Relaxed point defects in SnCa3Se4 (R-3m)

Each is one defect in a periodic cell, named by the atoms that it adds and removes. Nearby atoms may have rearranged, and its site needn't be the most stable one. Unless it was free, the lattice is the bulk crystal's, which may come from another functional.

Ca in place of one Se atom (Ca22Se27Sn7, charge -3, atomic moments summing to 0.5 μB), loosely relaxed in r2SCAN+rVV10:
56
Lattice="-10.4814 -3.6309 0 -8.3851 7.2617 0 -2.0963 -1.2103 -13.8052" pbc="T T T"
Sn -8.432 2.191 -13.785
Sn -6.466 -2.252 -13.722
Sn -10.46 -1.277 -13.697
Sn -10.423 5.497 -13.738
Ca -4.504 0.126 -13.419
Sn -12.604 4.598 -12.137
Se -10.436 1.07 -12.006
Se -14.7 1.16 -11.977
Se -12.647 -2.429 -11.911
Se -18.908 1.12 -11.948
Se -6.426 1.222 -11.776
Se -8.629 -2.476 -11.657
Ca -16.789 -0.03 -10.303
Ca -12.583 -0.034 -10.344
Ca -10.478 3.485 -10.321
Ca -14.74 3.574 -10.283
Ca -10.644 -3.75 -10.249
Ca -8.442 -0.053 -10.233
Ca -4.236 -0.079 -10.141
Se -14.677 -1.25 -8.565
Se -16.797 2.343 -8.58
Se -12.596 2.327 -8.575
Se -8.391 2.362 -8.552
Se -10.539 -1.285 -8.549
Se -6.323 -1.285 -8.523
Se -10.508 5.935 -8.524
Ca -12.567 -2.503 -6.885
Ca -8.4 -2.486 -6.904
Ca -14.676 1.143 -6.909
Ca -10.487 1.12 -6.924
Ca -6.286 1.161 -6.894
Ca -12.594 4.739 -6.897
Ca -8.364 4.761 -6.898
Se -10.421 -3.718 -5.253
Se -12.568 -0.1 -5.275
Se -4.18 -0.071 -5.285
Se -10.444 3.521 -5.297
Se -14.679 3.551 -5.265
Se -8.364 -0.043 -5.236
Se -6.269 3.578 -5.215
Ca -12.527 2.253 -3.633
Ca -10.395 5.901 -3.563
Ca -10.38 -1.26 -3.512
Ca -6.195 -1.236 -3.52
Ca -4.197 2.323 -3.518
Ca -16.711 2.397 -3.479
Ca -8.384 2.393 -3.502
Se -2.016 1.096 -2.254
Se -12.464 4.597 -2.207
Se -8.214 -2.413 -1.902
Se -14.593 1.142 -1.885
Se -6.366 1.221 -1.877
Se -8.263 4.744 -1.882
Se -10.447 1.177 -1.839
Sn -12.453 0.624 -0.157
Sn -14.52 3.885 -0.136

Sn in place of one Se atom (Ca21Se27Sn8, charge -2), loosely relaxed in r2SCAN+rVV10:
56
Lattice="-10.4814 -3.6309 0 -8.3851 7.2617 0 -2.0963 -1.2103 -13.8052" pbc="T T T"
Sn -6.184 -1.26 -13.674
Sn -12.581 2.546 -13.667
Sn -10.593 5.997 -13.687
Se -12.587 -2.366 -11.983
Se -8.434 -2.446 -11.981
Se -18.842 1.21 -11.987
Se -14.705 1.184 -11.982
Se -10.44 1.188 -11.978
Se -6.309 1.245 -11.976
Sn -12.579 4.844 -12.038
Ca -10.516 -3.637 -10.329
Ca -16.779 0.001 -10.315
Ca -12.579 0.022 -10.327
Ca -8.372 -0.019 -10.325
Ca -4.203 0.064 -10.28
Ca -14.734 3.595 -10.287
Ca -10.43 3.603 -10.282
Se -14.673 -1.182 -8.58
Se -10.482 -1.21 -8.607
Se -6.307 -1.201 -8.576
Se -16.797 2.416 -8.582
Se -12.576 2.403 -8.578
Se -8.372 2.405 -8.581
Se -10.47 6.066 -8.575
Ca -12.567 -2.414 -6.908
Ca -8.385 -2.416 -6.901
Ca -14.675 1.221 -6.893
Ca -10.491 1.2 -6.902
Ca -6.289 1.216 -6.895
Ca -12.585 4.846 -6.93
Ca -8.394 4.836 -6.903
Se -10.48 -3.652 -5.227
Se -12.586 -0.012 -5.213
Se -8.389 0.003 -5.237
Se -4.173 0.014 -5.233
Se -14.66 3.641 -5.219
Se -10.512 3.643 -5.232
Se -6.298 3.645 -5.214
Ca -10.457 -1.272 -3.512
Ca -6.241 -1.155 -3.509
Ca -16.754 2.445 -3.492
Ca -12.563 2.409 -3.484
Ca -8.454 2.445 -3.515
Ca -4.212 2.42 -3.486
Ca -10.482 6.056 -3.476
Se -8.247 -2.372 -1.896
Se -10.498 1.067 -1.909
Se -2.11 1.223 -1.862
Se -6.41 1.306 -1.909
Se -12.574 4.827 -1.853
Se -8.364 4.861 -1.859
Se -14.672 1.211 -1.827
Sn -8.382 0.008 -0.113
Sn -12.533 0 -0.036
Sn -6.321 3.6 -0.042
Sn -14.692 3.675 -0.044

Sn in place of one Se atom (Ca21Se27Sn8, charge -1, atomic moments summing to 0.6 μB), loosely relaxed in r2SCAN+rVV10:
56
Lattice="-10.4814 -3.6309 0 -8.3851 7.2617 0 -2.0963 -1.2103 -13.8052" pbc="T T T"
Sn -6.202 -1.235 -13.773
Sn -2.199 -1.18 -13.74
Sn -12.618 2.49 -13.708
Sn -12.592 4.865 -12.096
Se -12.573 -2.385 -12.008
Se -8.394 -2.432 -12.003
Se -18.887 1.215 -11.996
Se -14.695 1.193 -11.99
Se -10.469 1.215 -11.992
Se -6.302 1.218 -12.004
Ca -10.501 -3.636 -10.324
Ca -16.79 -0.003 -10.323
Ca -12.575 0.016 -10.319
Ca -8.379 -0.013 -10.323
Ca -4.184 0.077 -10.256
Ca -14.724 3.576 -10.254
Ca -10.448 3.607 -10.24
Se -14.672 -1.178 -8.586
Se -10.481 -1.214 -8.611
Se -6.297 -1.207 -8.596
Se -16.794 2.409 -8.583
Se -12.577 2.395 -8.571
Se -8.372 2.405 -8.584
Se -10.464 6.068 -8.573
Ca -12.567 -2.414 -6.901
Ca -8.386 -2.418 -6.9
Ca -14.675 1.216 -6.882
Ca -10.485 1.194 -6.895
Ca -6.286 1.21 -6.894
Ca -12.58 4.845 -6.921
Ca -8.392 4.836 -6.893
Se -10.481 -3.645 -5.217
Se -12.579 -0.011 -5.204
Se -8.383 -0.001 -5.225
Se -4.174 0.006 -5.217
Se -14.662 3.639 -5.213
Se -10.505 3.634 -5.224
Se -6.295 3.635 -5.209
Ca -10.461 -1.261 -3.518
Ca -6.255 -1.172 -3.515
Ca -16.758 2.435 -3.501
Ca -12.563 2.411 -3.489
Ca -8.434 2.438 -3.512
Ca -4.205 2.424 -3.501
Ca -10.474 6.041 -3.487
Se -8.279 -2.384 -1.866
Se -10.486 1.078 -1.885
Se -6.37 1.278 -1.878
Se -8.36 4.859 -1.851
Se -14.67 1.209 -1.821
Se -2.121 1.21 -1.821
Se -12.581 4.833 -1.826
Sn -8.38 0.018 -0.082
Sn -12.548 0.021 -0.029
Sn -6.33 3.631 -0.047
Sn -14.696 3.668 -0.033

One Ca vacancy (Ca47Se64Sn16, charge -2), relaxed in r2SCAN+rVV10:
127
Lattice="-16.7702 0 0 -8.3851 -14.5234 0 -8.3851 4.8411 13.8052" pbc="T T T"
Sn -18.854 -10.886 0.035
Sn -14.686 -10.885 0.034
Sn -10.488 -10.874 0
Sn -6.284 -10.871 0.003
Sn -16.771 -7.276 0.034
Sn -14.658 -3.647 0.002
Sn -2.11 -3.647 0
Sn -12.557 -0.004 0
Sn -4.214 -0.006 0.002
Se -25.156 -12.105 1.804
Se -20.963 -12.103 1.81
Se -16.77 -12.062 1.832
Se -12.577 -12.102 1.811
Se -23.054 -8.479 1.805
Se -18.833 -8.49 1.832
Se -14.707 -8.491 1.831
Se -10.486 -8.477 1.804
Se -20.955 -4.843 1.804
Se -16.77 -4.84 1.811
Se -12.587 -4.843 1.804
Se -8.386 -4.84 1.797
Se -18.864 -1.208 1.803
Se -14.676 -1.208 1.804
Se -10.483 -1.201 1.804
Se -6.286 -1.2 1.804
Ca -25.155 -9.684 3.497
Ca -20.957 -9.676 3.498
Ca -16.77 -9.681 3.513
Ca -12.583 -9.675 3.499
Ca -23.055 -6.054 3.486
Ca -18.869 -6.058 3.499
Ca -14.671 -6.059 3.499
Ca -10.486 -6.053 3.486
Ca -20.961 -2.418 3.496
Ca -16.77 -2.417 3.513
Ca -12.579 -2.419 3.496
Ca -8.385 -2.415 3.486
Ca -18.864 1.209 3.513
Ca -14.676 1.21 3.513
Ca -10.473 1.214 3.499
Ca -6.297 1.212 3.498
Se -27.246 -10.888 5.195
Se -23.065 -10.888 5.197
Se -18.868 -10.892 5.214
Se -14.672 -10.894 5.214
Se -25.156 -7.258 5.199
Se -20.969 -7.258 5.207
Se -16.77 -7.259 5.215
Se -12.571 -7.258 5.208
Se -23.061 -3.632 5.199
Se -18.873 -3.627 5.196
Se -14.668 -3.628 5.196
Se -10.479 -3.632 5.199
Se -20.964 -0.006 5.197
Se -16.77 0.001 5.198
Se -12.577 -0.007 5.196
Se -8.385 -0.007 5.207
Ca -27.252 -8.483 6.904
Ca -23.059 -8.482 6.904
Ca -18.87 -8.47 6.909
Ca -14.669 -8.47 6.909
Ca -20.954 -4.836 6.904
Ca -16.77 -4.836 6.903
Ca -12.586 -4.837 6.904
Ca -8.385 -4.841 6.902
Ca -23.051 -1.205 6.904
Ca -10.49 -1.205 6.904
Ca -20.957 2.418 6.903
Ca -12.582 2.418 6.903
Ca -8.386 2.416 6.908
Ca -18.824 -1.186 6.967
Ca -14.716 -1.187 6.967
Ca -16.771 2.371 6.967
Se -25.155 -9.68 8.604
Se -20.962 -9.678 8.61
Se -16.77 -9.683 8.605
Se -12.578 -9.678 8.61
Se -23.06 -6.051 8.606
Se -18.871 -6.056 8.609
Se -14.67 -6.055 8.61
Se -10.48 -6.052 8.606
Se -16.77 -2.491 8.568
Se -20.966 -2.423 8.604
Se -12.574 -2.424 8.604
Se -8.385 -2.423 8.606
Se -18.927 1.244 8.566
Se -14.613 1.244 8.566
Se -10.476 1.207 8.61
Se -6.294 1.208 8.609
Ca -18.868 -10.894 10.304
Ca -14.673 -10.894 10.304
Ca -25.155 -7.275 10.315
Ca -20.958 -7.265 10.309
Ca -16.77 -7.261 10.304
Ca -12.583 -7.266 10.309
Ca -23.049 -3.626 10.315
Ca -18.83 -3.586 10.286
Ca -14.71 -3.586 10.287
Ca -10.492 -3.626 10.315
Ca -20.904 0.008 10.287
Ca -12.636 0.006 10.287
Ca -8.385 0.004 10.31
Ca -18.845 3.575 10.287
Ca -14.696 3.575 10.287
Se -27.262 -8.488 11.989
Se -23.049 -8.489 11.99
Se -18.861 -8.476 12
Se -14.679 -8.476 12
Se -25.155 -4.843 12
Se -20.946 -4.844 11.99
Se -16.77 -4.84 12.001
Se -12.595 -4.845 11.99
Se -23.05 -1.196 11.99
Se -10.489 -1.197 11.991
Se -20.96 2.418 12.001
Se -12.579 2.417 12.001
Se -8.386 2.425 12
Se -18.913 -1.24 12.081
Se -14.626 -1.239 12.082
Se -16.771 2.476 12.083
Sn -20.904 -2.386 13.749
Sn -16.775 -2.372 13.725
Sn -12.639 -2.389 13.749
Sn -18.822 1.192 13.729
Sn -14.714 1.182 13.728
Sn -16.769 4.775 13.75
Sn -8.385 4.841 13.801
